Relaxed structures: amorphous Si0.6Al0.4N1.2 on 4H-SiC

The learned potential PET-MAD made the insulator by melting and quenching. DFT then relaxed each cell, the stacks only partly.

A periodic stack with two interfaces, and hydrogen caps where the channel is cut (Al24C120H24N80Si156), relaxed in r2SCAN:
404
Lattice="9.2284 5.328 0 -9.2284 5.328 0 0 0 44.7594" pbc="T T T"
Si 1.615 2.577 0
Si 0.084 5.324 0.007
Si 0.054 10.612 0.048
Si -4.582 2.67 0.071
Si -6.066 5.268 0.093
Si 1.564 7.979 0.066
C 4.684 4.444 0.507
C -3.021 1.799 0.637
C 0.026 1.763 0.603
C 1.614 4.401 0.574
C -4.505 4.454 0.634
C -1.489 4.464 0.585
C -6.055 7.088 0.599
C -3.037 7.12 0.56
C 0.023 7.096 0.631
C -1.498 9.761 0.62
C -7.642 4.427 0.719
C 3.098 7.082 0.665
Si -3.065 1.78 2.515
Si 0.001 1.772 2.509
Si -4.587 4.447 2.518
Si -1.538 4.445 2.497
Si 1.556 4.433 2.495
Si 4.626 4.438 2.458
Si -6.128 7.106 2.498
Si -3.075 7.106 2.48
Si 0.001 7.103 2.519
Si 3.076 7.095 2.527
Si -1.534 9.766 2.51
Si -7.685 4.436 2.554
C -1.538 0.888 3.142
C 1.538 0.888 3.142
C -6.152 3.552 3.142
C -3.076 3.552 3.142
C 0 3.552 3.142
C 3.076 3.552 3.142
C 6.152 3.552 3.142
C -4.614 6.216 3.142
C -1.538 6.216 3.142
C 1.538 6.216 3.142
C 4.614 6.216 3.142
C 0 8.88 3.142
Si -1.538 0.888 5.036
Si 1.538 0.888 5.036
Si -6.152 3.552 5.036
Si -3.076 3.552 5.036
Si 0 3.552 5.036
Si 3.076 3.552 5.036
Si 6.152 3.552 5.036
Si -4.614 6.216 5.036
Si -1.538 6.216 5.036
Si 1.538 6.216 5.036
Si 4.614 6.216 5.036
Si 0 8.88 5.036
C -3.076 1.776 5.666
C 0 1.776 5.666
C 3.076 1.776 5.666
C -7.69 4.44 5.666
C -4.614 4.44 5.666
C -1.538 4.44 5.666
C 1.538 4.44 5.666
C 4.614 4.44 5.666
C 7.69 4.44 5.666
C -3.076 7.104 5.666
C 0 7.104 5.666
C 3.076 7.104 5.666
Si -3.076 1.776 7.554
Si 0 1.776 7.554
Si 3.076 1.776 7.554
Si -7.69 4.44 7.554
Si -4.614 4.44 7.554
Si -1.538 4.44 7.554
Si 1.538 4.44 7.554
Si 4.614 4.44 7.554
Si 7.69 4.44 7.554
Si -3.076 7.104 7.554
Si 0 7.104 7.554
Si 3.076 7.104 7.554
C 0 0 8.178
C -4.614 2.664 8.178
C -1.538 2.664 8.178
C 1.538 2.664 8.178
C 4.614 2.664 8.178
C -6.152 5.328 8.178
C -3.076 5.328 8.178
C 0 5.328 8.178
C 3.076 5.328 8.178
C 6.152 5.328 8.178
C -1.538 7.992 8.178
C 1.538 7.992 8.178
Si 0 0 10.071
Si -4.614 2.664 10.071
Si -1.538 2.664 10.071
Si 1.538 2.664 10.071
Si 4.614 2.664 10.071
Si -6.152 5.328 10.071
Si -3.076 5.328 10.071
Si 0 5.328 10.071
Si 3.076 5.328 10.071
Si 6.152 5.328 10.071
Si -1.538 7.992 10.071
Si 1.538 7.992 10.071
C -3.076 1.776 10.702
C 0 1.776 10.702
C 3.076 1.776 10.702
C -7.69 4.44 10.702
C -4.614 4.44 10.702
C -1.538 4.44 10.702
C 1.538 4.44 10.702
C 4.614 4.44 10.702
C 7.69 4.44 10.702
C -3.076 7.104 10.702
C 0 7.104 10.702
C 3.076 7.104 10.702
H -3.076 1.776 11.772
H 0 1.776 11.772
H 3.076 1.776 11.772
H -7.69 4.44 11.772
H -4.614 4.44 11.772
H -1.538 4.44 11.772
H 1.538 4.44 11.772
H 4.614 4.44 11.772
H 7.69 4.44 11.772
H -3.076 7.104 11.772
H 0 7.104 11.772
H 3.076 7.104 11.772
H -3.076 1.776 15.632
H 0 1.776 15.632
H 3.076 1.776 15.632
H -7.69 4.44 15.632
H -4.614 4.44 15.632
H -1.538 4.44 15.632
H 1.538 4.44 15.632
H 4.614 4.44 15.632
H 7.69 4.44 15.632
H -3.076 7.104 15.632
H 0 7.104 15.632
H 3.076 7.104 15.632
C -3.076 1.776 16.702
C 0 1.776 16.702
C 3.076 1.776 16.702
C -7.69 4.44 16.702
C -4.614 4.44 16.702
C -1.538 4.44 16.702
C 1.538 4.44 16.702
C 4.614 4.44 16.702
C 7.69 4.44 16.702
C -3.076 7.104 16.702
C 0 7.104 16.702
C 3.076 7.104 16.702
Si 0 0 17.333
Si -4.614 2.664 17.333
Si -1.538 2.664 17.333
Si 1.538 2.664 17.333
Si 4.614 2.664 17.333
Si -6.152 5.328 17.333
Si -3.076 5.328 17.333
Si 0 5.328 17.333
Si 3.076 5.328 17.333
Si 6.152 5.328 17.333
Si -1.538 7.992 17.333
Si 1.538 7.992 17.333
C 0 0 19.227
C -4.614 2.664 19.227
C -1.538 2.664 19.227
C 1.538 2.664 19.227
C 4.614 2.664 19.227
C -6.152 5.328 19.227
C -3.076 5.328 19.227
C 0 5.328 19.227
C 3.076 5.328 19.227
C 6.152 5.328 19.227
C -1.538 7.992 19.227
C 1.538 7.992 19.227
Si -3.076 1.776 19.85
Si 0 1.776 19.85
Si 3.076 1.776 19.85
Si -7.69 4.44 19.85
Si -4.614 4.44 19.85
Si -1.538 4.44 19.85
Si 1.538 4.44 19.85
Si 4.614 4.44 19.85
Si 7.69 4.44 19.85
Si -3.076 7.104 19.85
Si 0 7.104 19.85
Si 3.076 7.104 19.85
C -3.076 1.776 21.738
C 0 1.776 21.738
C 3.076 1.776 21.738
C -7.69 4.44 21.738
C -4.614 4.44 21.738
C -1.538 4.44 21.738
C 1.538 4.44 21.738
C 4.614 4.44 21.738
C 7.69 4.44 21.738
C -3.076 7.104 21.738
C 0 7.104 21.738
C 3.076 7.104 21.738
Si -1.538 0.888 22.369
Si 1.538 0.888 22.369
Si -6.152 3.552 22.369
Si -3.076 3.552 22.369
Si 0 3.552 22.369
Si 3.076 3.552 22.369
Si 6.152 3.552 22.369
Si -4.614 6.216 22.369
Si -1.538 6.216 22.369
Si 1.538 6.216 22.369
Si 4.614 6.216 22.369
Si 0 8.88 22.369
C -1.538 0.888 24.262
C 1.538 0.888 24.262
C -6.152 3.552 24.262
C -3.076 3.552 24.262
C 0 3.552 24.262
C 3.076 3.552 24.262
C 6.152 3.552 24.262
C -4.614 6.216 24.262
C -1.538 6.216 24.262
C 1.538 6.216 24.262
C 4.614 6.216 24.262
C 0 8.88 24.262
Si -0.008 1.776 24.897
Si 3.071 1.782 24.898
Si -4.617 4.447 24.877
Si -1.55 4.444 24.903
Si 1.522 4.436 24.9
Si 4.598 4.436 24.896
Si 7.673 4.435 24.89
Si -3.076 7.112 24.894
Si 0.006 7.094 24.927
Si 3.068 7.094 24.915
Si 6.146 7.104 24.863
Si 1.523 9.767 24.904
C -4.651 4.471 26.738
C 6.102 7.112 26.725
C -0.06 1.778 26.809
C 3.046 1.795 26.814
C -1.608 4.449 26.82
C 1.453 4.407 26.801
C 4.527 4.429 26.783
C 7.599 4.436 26.761
C -3.081 7.135 26.779
C 3.038 7.079 26.82
C 1.464 9.781 26.788
C 0 7.073 26.865
Si -4.652 2.695 27.337
Si 1.481 2.633 27.432
Si -1.636 2.662 27.378
Si 4.624 2.67 27.409
Si -6.201 5.331 27.372
Si 6.035 5.349 27.384
Si 9.104 5.31 27.421
Si -3.142 5.394 27.443
Si -1.525 8.016 27.444
Si -0.061 5.273 27.475
Si 2.962 5.278 27.493
Si 1.539 8.021 27.497
N -4.564 2.855 29.069
N -6.079 5.321 29.077
N 8.769 5.416 29.097
N 5.709 5.553 29.061
N -1.282 8.082 29.148
N -1.817 2.621 29.173
N 2.775 4.931 29.198
N -2.998 5.586 29.166
N -4.55 7.976 29.204
N 1.837 8.211 29.174
N 1.407 2.548 29.28
N -0.108 5.022 29.331
Si -5.906 3.734 29.704
Si 5.861 7.133 29.711
Al -0.26 1.702 29.841
Al -1.903 4.348 29.934
Al 4.425 4.455 29.869
Al -6.116 6.937 29.896
Si 1.416 4.235 29.988
Si -1.107 9.516 30.085
Al -0.535 6.69 30.215
Si -3.543 6.832 30.219
Si 1.436 8.241 30.862
N -4.9 6.71 31.328
N 0.983 6.654 31.332
N 2.935 8.897 31.337
N 0.099 9.236 31.272
N 6.794 4.351 31.372
N -2.042 6.943 31.352
N 5.882 7.03 31.387
N -0.533 1.654 31.67
N -2.192 4.364 31.74
N 4.164 4.752 31.701
N 1.554 3.618 31.76
Si 5.647 5.505 32.049
Al -2.062 2.656 32.282
Si -2.121 8.352 32.45
Al -0.091 10.548 32.541
Si 0.599 2.396 32.741
Si 2.911 4.233 32.706
Si -2.15 5.76 32.764
Si 1.004 6.513 33.043
Si -4.848 6.826 33.012
Al -6.15 3.574 33.108
N 1.114 0.96 33.515
N -0.521 5.843 33.477
N -3.174 7.301 33.481
N 3.434 2.853 33.678
N 1.39 8.087 33.692
N -1.174 9.273 33.731
N 2.245 5.437 33.802
N 5.977 5.764 33.751
N -4.666 2.886 33.882
N -5.402 5.356 33.881
N -0.692 2.998 33.969
N -2.673 5.061 34.474
Si -0.994 4.686 34.64
Si -4.215 4.309 34.763
Si 6.794 4.646 34.768
Si 5.277 7.005 34.76
Al -7.007 5.761 34.906
Si 0.264 8.677 34.865
Si -1.184 1.956 35.343
Si 3.721 2.916 35.349
Si 2.588 5.641 35.489
N -2.751 2.534 35.63
N 5.511 3.664 35.648
N 7.712 5.595 35.82
Al -2.645 7.327 35.822
N -0.807 7.696 35.813
N 1.227 9.786 35.788
N 4.241 6.251 35.95
N -0.353 4.957 36.189
N -6.104 6.878 36.227
N 2.975 4.126 36.3
N -4.767 4.109 36.416
N 1.735 6.717 36.461
N -0.2 2.203 36.757
Si 4.611 4.726 36.835
Si 0.048 6.593 36.823
Al 3.144 7.787 37.074
Al -4.89 5.729 37.313
Al -3.343 3.027 37.35
Al 1.685 2.423 37.472
Si -0.549 3.84 37.465
Si 8.012 5.977 37.486
N -3.409 6.86 37.541
Al 1.143 9.897 37.609
N -2.293 1.57 38.327
N -2.076 4.125 38.262
N 5.101 4.58 38.426
N -0.551 6.774 38.421
N 4.452 7.679 38.444
N -0.592 10.003 38.418
N 0.806 3.848 38.48
N -7.601 6.194 38.467
N 2.027 8.552 38.568
Al -2.211 5.977 38.76
N -5.129 5.144 39.108
Al -4.006 8.106 39.087
Al 5.44 6.268 39.168
Si -5.6 3.548 39.351
Al -1.042 8.313 39.368
Al -1.825 2.776 39.737
Si -6.32 6.272 39.685
Al 0.32 0.215 39.95
Si 0.685 4.669 39.947
N 3.687 2.405 39.971
Si 1.53 7.859 40.133
N -2.581 7.467 40.276
N 1.331 6.204 40.539
N -0.952 4.293 40.688
N 0.18 8.848 40.695
N -0.739 1.5 40.824
N 5.836 6.965 40.844
N -7.372 5.842 40.93
N 3.027 8.377 40.871
N 1.621 3.866 41.175
Al 3.236 2.935 41.713
Al 0.299 2.72 41.849
Si -2.073 1.392 41.955
Si 1.626 5.391 42.082
Si -2.845 7.309 42.116
Si -1.359 4.626 42.327
Al 4.705 6.405 42.3
Si 0.027 8.804 42.426
Si 3.086 8.736 42.529
Si -7.501 5.851 42.566
N -2.683 5.606 42.838
N -4.391 7.909 42.779
N -1.444 2.872 42.939
N 3.15 5.373 42.888
N 1.702 2.184 43.05
N 0.149 5.218 43.034
N 6.312 5.66 42.996
N -1.449 8.075 42.954
N -6.143 5.03 43.146
N 1.509 8.042 43.064
N 0.203 10.448 43.062
N 4.443 7.987 43.157
Si -2.995 5.38 44.63
Si -4.531 7.988 44.562
Si -1.498 2.694 44.739
Si 3.139 5.332 44.682
Si 6.25 5.376 44.69
Si -1.5 7.998 44.725

A periodic stack with two interfaces, and hydrogen caps where the channel is cut (Al24C120H24N80Si156), relaxed in r2SCAN:
404
Lattice="9.2284 5.328 0 -9.2284 5.328 0 0 0 45.101" pbc="T T T"
Si -4.571 2.641 -0.002
Si -3.088 5.374 0.022
Si -1.559 2.625 0.061
Si 6.169 5.286 0.075
Si -6.132 5.325 0.302
C 0.043 7.066 0.525
C 0.049 1.781 0.577
C -4.598 4.418 0.641
C 1.518 4.4 0.615
C -6.098 7.105 0.629
C -3.038 7.135 0.643
C 3.116 7.09 0.599
C 1.55 9.736 0.578
C -1.47 9.766 0.611
C -1.57 4.421 0.651
C 4.609 4.434 0.679
C 6.149 7.069 0.681
Si 0.012 1.778 2.483
Si 3.087 1.784 2.538
Si -1.536 4.44 2.515
Si 1.525 4.427 2.491
Si 4.612 4.44 2.525
Si -3.066 7.117 2.513
Si 0.01 7.092 2.468
Si 3.084 7.096 2.498
Si 6.145 7.093 2.537
Si -1.521 9.768 2.495
Si 1.533 9.757 2.518
Si -4.609 4.432 2.552
C -1.538 0.888 3.142
C 1.538 0.888 3.142
C -6.152 3.552 3.142
C -3.076 3.552 3.142
C 0 3.552 3.142
C 3.076 3.552 3.142
C 6.152 3.552 3.142
C -4.614 6.216 3.142
C -1.538 6.216 3.142
C 1.538 6.216 3.142
C 4.614 6.216 3.142
C 0 8.88 3.142
Si -1.538 0.888 5.036
Si 1.538 0.888 5.036
Si -6.152 3.552 5.036
Si -3.076 3.552 5.036
Si 0 3.552 5.036
Si 3.076 3.552 5.036
Si 6.152 3.552 5.036
Si -4.614 6.216 5.036
Si -1.538 6.216 5.036
Si 1.538 6.216 5.036
Si 4.614 6.216 5.036
Si 0 8.88 5.036
C -3.076 1.776 5.666
C 0 1.776 5.666
C 3.076 1.776 5.666
C -7.69 4.44 5.666
C -4.614 4.44 5.666
C -1.538 4.44 5.666
C 1.538 4.44 5.666
C 4.614 4.44 5.666
C 7.69 4.44 5.666
C -3.076 7.104 5.666
C 0 7.104 5.666
C 3.076 7.104 5.666
Si -3.076 1.776 7.554
Si 0 1.776 7.554
Si 3.076 1.776 7.554
Si -7.69 4.44 7.554
Si -4.614 4.44 7.554
Si -1.538 4.44 7.554
Si 1.538 4.44 7.554
Si 4.614 4.44 7.554
Si 7.69 4.44 7.554
Si -3.076 7.104 7.554
Si 0 7.104 7.554
Si 3.076 7.104 7.554
C 0 0 8.178
C -4.614 2.664 8.178
C -1.538 2.664 8.178
C 1.538 2.664 8.178
C 4.614 2.664 8.178
C -6.152 5.328 8.178
C -3.076 5.328 8.178
C 0 5.328 8.178
C 3.076 5.328 8.178
C 6.152 5.328 8.178
C -1.538 7.992 8.178
C 1.538 7.992 8.178
Si 0 0 10.071
Si -4.614 2.664 10.071
Si -1.538 2.664 10.071
Si 1.538 2.664 10.071
Si 4.614 2.664 10.071
Si -6.152 5.328 10.071
Si -3.076 5.328 10.071
Si 0 5.328 10.071
Si 3.076 5.328 10.071
Si 6.152 5.328 10.071
Si -1.538 7.992 10.071
Si 1.538 7.992 10.071
C -3.076 1.776 10.702
C 0 1.776 10.702
C 3.076 1.776 10.702
C -7.69 4.44 10.702
C -4.614 4.44 10.702
C -1.538 4.44 10.702
C 1.538 4.44 10.702
C 4.614 4.44 10.702
C 7.69 4.44 10.702
C -3.076 7.104 10.702
C 0 7.104 10.702
C 3.076 7.104 10.702
H -3.076 1.776 11.772
H 0 1.776 11.772
H 3.076 1.776 11.772
H -7.69 4.44 11.772
H -4.614 4.44 11.772
H -1.538 4.44 11.772
H 1.538 4.44 11.772
H 4.614 4.44 11.772
H 7.69 4.44 11.772
H -3.076 7.104 11.772
H 0 7.104 11.772
H 3.076 7.104 11.772
H -3.076 1.776 15.632
H 0 1.776 15.632
H 3.076 1.776 15.632
H -7.69 4.44 15.632
H -4.614 4.44 15.632
H -1.538 4.44 15.632
H 1.538 4.44 15.632
H 4.614 4.44 15.632
H 7.69 4.44 15.632
H -3.076 7.104 15.632
H 0 7.104 15.632
H 3.076 7.104 15.632
C -3.076 1.776 16.702
C 0 1.776 16.702
C 3.076 1.776 16.702
C -7.69 4.44 16.702
C -4.614 4.44 16.702
C -1.538 4.44 16.702
C 1.538 4.44 16.702
C 4.614 4.44 16.702
C 7.69 4.44 16.702
C -3.076 7.104 16.702
C 0 7.104 16.702
C 3.076 7.104 16.702
Si 0 0 17.333
Si -4.614 2.664 17.333
Si -1.538 2.664 17.333
Si 1.538 2.664 17.333
Si 4.614 2.664 17.333
Si -6.152 5.328 17.333
Si -3.076 5.328 17.333
Si 0 5.328 17.333
Si 3.076 5.328 17.333
Si 6.152 5.328 17.333
Si -1.538 7.992 17.333
Si 1.538 7.992 17.333
C 0 0 19.227
C -4.614 2.664 19.227
C -1.538 2.664 19.227
C 1.538 2.664 19.227
C 4.614 2.664 19.227
C -6.152 5.328 19.227
C -3.076 5.328 19.227
C 0 5.328 19.227
C 3.076 5.328 19.227
C 6.152 5.328 19.227
C -1.538 7.992 19.227
C 1.538 7.992 19.227
Si -3.076 1.776 19.85
Si 0 1.776 19.85
Si 3.076 1.776 19.85
Si -7.69 4.44 19.85
Si -4.614 4.44 19.85
Si -1.538 4.44 19.85
Si 1.538 4.44 19.85
Si 4.614 4.44 19.85
Si 7.69 4.44 19.85
Si -3.076 7.104 19.85
Si 0 7.104 19.85
Si 3.076 7.104 19.85
C -3.076 1.776 21.738
C 0 1.776 21.738
C 3.076 1.776 21.738
C -7.69 4.44 21.738
C -4.614 4.44 21.738
C -1.538 4.44 21.738
C 1.538 4.44 21.738
C 4.614 4.44 21.738
C 7.69 4.44 21.738
C -3.076 7.104 21.738
C 0 7.104 21.738
C 3.076 7.104 21.738
Si -1.538 0.888 22.369
Si 1.538 0.888 22.369
Si -6.152 3.552 22.369
Si -3.076 3.552 22.369
Si 0 3.552 22.369
Si 3.076 3.552 22.369
Si 6.152 3.552 22.369
Si -4.614 6.216 22.369
Si -1.538 6.216 22.369
Si 1.538 6.216 22.369
Si 4.614 6.216 22.369
Si 0 8.88 22.369
C -1.538 0.888 24.262
C 1.538 0.888 24.262
C -6.152 3.552 24.262
C -3.076 3.552 24.262
C 0 3.552 24.262
C 3.076 3.552 24.262
C 6.152 3.552 24.262
C -4.614 6.216 24.262
C -1.538 6.216 24.262
C 1.538 6.216 24.262
C 4.614 6.216 24.262
C 0 8.88 24.262
Si 0.002 1.782 24.857
Si 3.071 1.778 24.885
Si -7.678 4.438 24.898
Si -4.62 4.432 24.91
Si -1.543 4.442 24.872
Si 1.534 4.435 24.86
Si 4.613 4.44 24.889
Si 7.687 4.444 24.88
Si -3.093 7.105 24.902
Si -0.001 7.108 24.873
Si 3.072 7.116 24.922
Si 6.136 7.106 24.943
C -0.007 1.802 26.708
C 1.514 4.447 26.737
C -1.554 4.455 26.739
C 3.045 1.8 26.764
C -4.636 4.432 26.792
C -7.668 4.457 26.801
C 4.593 4.454 26.764
C 7.693 4.453 26.761
C -3.13 7.112 26.802
C -0.02 7.121 26.76
C 3.033 7.131 26.862
C 6.106 7.108 26.909
Si 0.015 0.045 27.314
Si -0.018 5.335 27.299
Si -1.533 2.676 27.389
Si 1.519 2.681 27.366
Si -3.097 5.315 27.413
Si 3.04 5.333 27.361
Si 6.15 5.283 27.439
Si -6.114 5.387 27.447
Si -1.583 7.996 27.354
Si 1.482 8.034 27.45
Si 4.551 2.681 27.454
Si 4.541 8.032 27.601
N 0.166 0.252 29.002
N -1.258 2.746 29.058
N 6.045 4.909 29.149
N -3.05 5.113 29.105
N 2.978 5.185 29.084
N 0.069 5.385 29.097
N -5.834 5.599 29.15
N -1.49 7.94 29.064
N 1.506 2.742 29.216
N 4.303 2.818 29.188
N 1.199 8.119 29.276
N -4.907 2.918 29.388
Si -0.013 1.821 29.734
Si 4.435 4.45 29.741
Al -1.569 4.381 29.817
Si 1.541 4.531 29.817
Si -0.177 7.041 29.756
Si -4.499 4.66 29.894
Si -6.092 7.134 30.014
Si -2.227 9.129 30.12
Si 0.616 9.67 30.079
Al 2.673 8.397 30.645
Al 4.832 7.012 30.983
N -0.784 9.49 31.085
N -7.489 4.556 31.274
N 4.502 5.072 31.301
N -0.192 1.652 31.365
N -0.446 6.832 31.395
N 1.443 4.797 31.451
N -2.971 8.417 31.499
N 2.967 1.782 31.636
N -1.362 4.298 31.635
N -4.537 4.7 31.552
N -3.02 2.32 31.913
N 3.259 7.278 31.885
Si -1.338 2.619 32.13
Si -0.046 5.308 32.188
Si -1.379 8.091 32.161
Al -9.019 5.43 32.314
Al -6.045 5.325 32.432
Al 2.959 5.393 32.44
Si 5.469 4.251 32.59
Al -3.184 4.273 32.754
Al 2.837 2.519 33.365
N 6.554 5.237 33.366
N 4.117 3.888 33.62
Si 6.277 6.87 33.56
Si 3.151 7.658 33.627
N -1.499 2.484 33.813
N -6.604 3.906 33.788
N -1.364 7.93 33.763
N 0.76 0.605 33.899
N -0.159 5.392 33.855
N 2.391 6.167 34.008
N -2.971 5.524 34.142
N 1.495 3.373 34.238
N -5.77 6.28 34.251
N 4.845 7.613 34.254
Si -1.429 6.317 34.484
Al 0.132 2.197 34.644
Si 1.329 5.008 34.73
Si -7.187 5.196 34.714
Si -4.237 6.258 35.073
Si 4.447 3.935 35.42
Al -1.83 8.598 35.43
N -3.697 7.89 35.608
N 4.803 5.517 36.031
N -1.172 6.921 36.014
Si 4.716 7.246 35.964
N -7.592 5.099 36.362
N 1.359 5.099 36.423
N -0.229 1.928 36.459
N 7.944 4.614 36.481
N -3.078 2.847 36.666
N -4.568 5.452 36.736
N 3.3 7.813 36.804
Si 0.062 0.227 36.917
N 3.624 3.372 36.998
Al -6.215 4.303 37.215
Si -1.484 2.633 37.267
Al 1.85 6.644 37.429
Si -3.452 4.354 37.51
Si 2.083 4.036 37.56
Si -1.27 6.7 37.641
Al -4.311 7.342 37.618
Al 4.406 5.092 37.75
N -1.995 5.131 37.971
Al 7.376 4.48 38.219
N -2.43 7.95 38.338
N 0.249 7.012 38.403
N 2.791 5.417 38.554
N -0.149 0.16 38.682
N 5.813 5.406 38.828
N -1.394 2.663 38.973
N 1.432 3.332 38.981
N -3.877 3.569 39.125
N -6.45 4.454 39.073
Al -2.984 1.824 39.464
N -4.461 6.836 39.516
Al 0.281 2.006 39.637
Al -2.07 4.435 39.686
Al 1.026 9.936 39.784
Si -5.384 3.425 39.919
Si 2.104 4.643 39.958
Si -2.954 7.533 39.967
Si 0.066 6.998 40.104
Al -5.851 5.925 40.247
Al 5.122 4.996 40.559
N -1.633 6.505 40.573
N 0.99 5.683 40.789
N -7.581 6.11 40.824
N 3.316 7.41 40.778
N 0.324 8.563 40.774
N 3.397 4.148 41.024
N 6.016 6.557 41.15
N -3.024 8.886 41.062
N -0.036 2.543 41.457
N -2.318 4.166 41.513
N -5.258 4.469 41.579
Si 0.979 1.418 42.249
Si 3.266 8.193 42.23
Si -0.959 3.554 42.372
Si -3.766 4.29 42.426
Al -1.754 6.154 42.431
Al 1.442 5.928 42.519
Al 0.147 8.969 42.496
Si 6.226 3.626 42.72
Si 3.236 3.652 42.651
Si 6.238 6.808 42.729
N -8.909 5.382 43.243
N 1.724 7.893 43.22
N 1.954 2.511 43.288
N -4.441 2.716 43.302
N -0.256 5.125 43.26
N -1.538 8.05 43.297
N 4.715 2.964 43.363
N 2.875 5.181 43.417
N -1.777 2.522 43.492
N 6.223 5.253 43.465
N -3.246 5.518 43.457
Si 0.05 0.043 44.955
Si 1.611 2.642 44.999
Si -0.053 5.236 45.032
Si 1.618 7.943 45.006
Si 4.67 2.695 45.073
Si 3.061 5.293 45.095
Si -1.496 7.994 45.069
